Relaxed crystal structures

Zr4C2O (C2/m), relaxed in r2SCAN:
{"group": "C2/m", "cell": {"a": 12.268, "b": 3.278, "c": 5.685, "beta": 117.12}, "sites": [["Zr", "4i", 0.1313, 0, 0.8072], ["Zr", "4i", 0.3676, 0, 0.7054], ["C", "4i", 0.2575, 0, 0.2585], ["O", "2a", 0, 0, 0]]}

Nb3HC2O (P-3m1), relaxed in r2SCAN:
{"group": "P-3m1", "cell": {"a": 3.147, "c": 17.874}, "sites": [["Nb", "2d", "1/3", "2/3", 0.0798], ["Nb", "2d", "2/3", "1/3", 0.2237], ["Nb", "2c", 0, 0, 0.3658], ["C", "2c", 0, 0, 0.1486], ["C", "2d", "1/3", "2/3", 0.2955], ["H", "2d", "2/3", "1/3", 0.0318], ["O", "2d", "2/3", "1/3", 0.424]]}

Nb3C2HS (P-3m1), relaxed in r2SCAN:
{"group": "P-3m1", "cell": {"a": 3.185, "c": 19.647}, "sites": [["Nb", "2d", "1/3", "2/3", 0.0725], ["Nb", "2d", "2/3", "1/3", 0.2016], ["Nb", "2c", 0, 0, 0.3318], ["C", "2c", 0, 0, 0.1347], ["C", "2d", "1/3", "2/3", 0.266], ["H", "2d", "2/3", "1/3", 0.0294], ["S", "2d", "1/3", "2/3", 0.4156]]}

TaNb2C2HS (P-3m1), relaxed in r2SCAN:
{"group": "P-3m1", "cell": {"a": 3.173, "c": 19.702}, "sites": [["Nb", "2d", "1/3", "2/3", 0.0724], ["Ta", "2d", "2/3", "1/3", 0.2023], ["Nb", "2c", 0, 0, 0.3322], ["C", "2c", 0, 0, 0.1364], ["C", "2d", "1/3", "2/3", 0.2651], ["H", "2d", "2/3", "1/3", 0.0297], ["S", "2d", "1/3", "2/3", 0.4156]]}

Nb3HC2O (P-3m1), relaxed in r2SCAN:
{"group": "P-3m1", "cell": {"a": 3.115, "c": 18.16}, "sites": [["Nb", "2d", "1/3", "2/3", 0.0799], ["Nb", "2d", "2/3", "1/3", 0.2227], ["Nb", "2c", 0, 0, 0.3661], ["C", "2c", 0, 0, 0.149], ["C", "2d", "1/3", "2/3", 0.2914], ["H", "2d", "2/3", "1/3", 0.0317], ["O", "2d", "1/3", "2/3", 0.4268]]}

Ti2NbBC2O (P-3m1), relaxed in r2SCAN:
{"group": "P-3m1", "cell": {"a": 3.065, "c": 17.956}, "sites": [["B", "2d", "1/3", "2/3", -0.0004], ["Nb", "2c", 0, 0, 0.0941], ["C", "2d", "1/3", "2/3", 0.1682], ["Ti", "2d", "2/3", "1/3", 0.237], ["C", "2c", 0, 0, 0.3066], ["Ti", "2d", "1/3", "2/3", 0.3794], ["O", "2d", "2/3", "1/3", 0.428]]}

Mo2Au2CO2 (R-3m), relaxed in r2SCAN:
{"group": "R-3m", "cell": {"a": 2.868, "c": 76.017}, "sites": [["Au", "6c", 0, 0, 0.3492], ["Au", "6c", 0, 0, 0.0476], ["O", "6c", 0, 0, 0.0805], ["Mo", "6c", 0, 0, 0.4301], ["C", "6c", 0, 0, 0.1147], ["Mo", "6c", 0, 0, 0.7996], ["O", "6c", 0, 0, 0.1487]]}

Mo6Cd7C4O4 (P-3m1), relaxed in r2SCAN:
{"group": "P-3m1", "cell": {"a": 2.891, "c": 42.2}, "sites": [["Cd", "1a", 0, 0, 0], ["Cd", "2d", "1/3", "2/3", 0.0724], ["Cd", "2c", 0, 0, 0.1439], ["Cd", "2d", "1/3", "2/3", 0.2177], ["O", "2d", "2/3", "1/3", 0.2773], ["Mo", "2c", 0, 0, 0.3065], ["C", "2d", "2/3", "1/3", 0.339], ["Mo", "2c", 0, 0, 0.3731], ["C", "2d", "2/3", "1/3", 0.4064], ["Mo", "2c", 0, 0, 0.4397], ["O", "2d", "2/3", "1/3", 0.4678]]}

Mo2Au2CO2 (R-3m), relaxed in PBEsol:
{"group": "R-3m", "cell": {"a": 2.849, "c": 77.232}, "sites": [["Au", "6c", 0, 0, 0.3487], ["Au", "6c", 0, 0, 0.0462], ["O", "6c", 0, 0, 0.0781], ["Mo", "6c", 0, 0, 0.4274], ["C", "6c", 0, 0, 0.112], ["Mo", "6c", 0, 0, 0.4636], ["O", "6c", 0, 0, 0.1457]]}

Mo2Au2CO2 (P-3m1), relaxed in r2SCAN:
{"group": "P-3m1", "cell": {"a": 2.868, "c": 51.067}, "sites": [["Au", "2d", "1/3", "2/3", 0.0239], ["Au", "2c", 0, 0, 0.0719], ["Au", "2d", "2/3", "1/3", 0.1193], ["Au", "2d", "1/3", "2/3", 0.1665], ["O", "2d", "1/3", "2/3", 0.2157], ["Mo", "2c", 0, 0, 0.2398], ["C", "2d", "1/3", "2/3", 0.267], ["Mo", "2c", 0, 0, 0.2948], ["O", "2d", "1/3", "2/3", 0.3181], ["O", "2d", "2/3", "1/3", 0.3715], ["Mo", "2c", 0, 0, 0.3949], ["C", "2d", "2/3", "1/3", 0.4224], ["Mo", "2c", 0, 0, 0.4499], ["O", "2d", "2/3", "1/3", 0.4733]]}

Mo2Au2CO2 (R-3m), relaxed in r2SCAN:
{"group": "R-3m", "cell": {"a": 2.858, "c": 78.685}, "sites": [["Au", "3a", 0, 0, 0], ["O", "6c", 0, 0, 0.0384], ["Mo", "6c", 0, 0, 0.3871], ["C", "6c", 0, 0, 0.0717], ["Mo", "6c", 0, 0, 0.4227], ["O", "6c", 0, 0, 0.1051], ["Au", "6c", 0, 0, 0.1363], ["Au", "3b", 0, 0, 0.5]]}

AuMo2CO2 (P-6m2), relaxed in r2SCAN:
{"group": "P-6m2", "cell": {"a": 2.84, "c": 11.274}, "sites": [["Au", "1a", 0, 0, 0], ["O", "2g", 0, 0, 0.2674], ["Mo", "2h", "1/3", "2/3", 0.3752], ["C", "1b", 0, 0, 0.5]]}
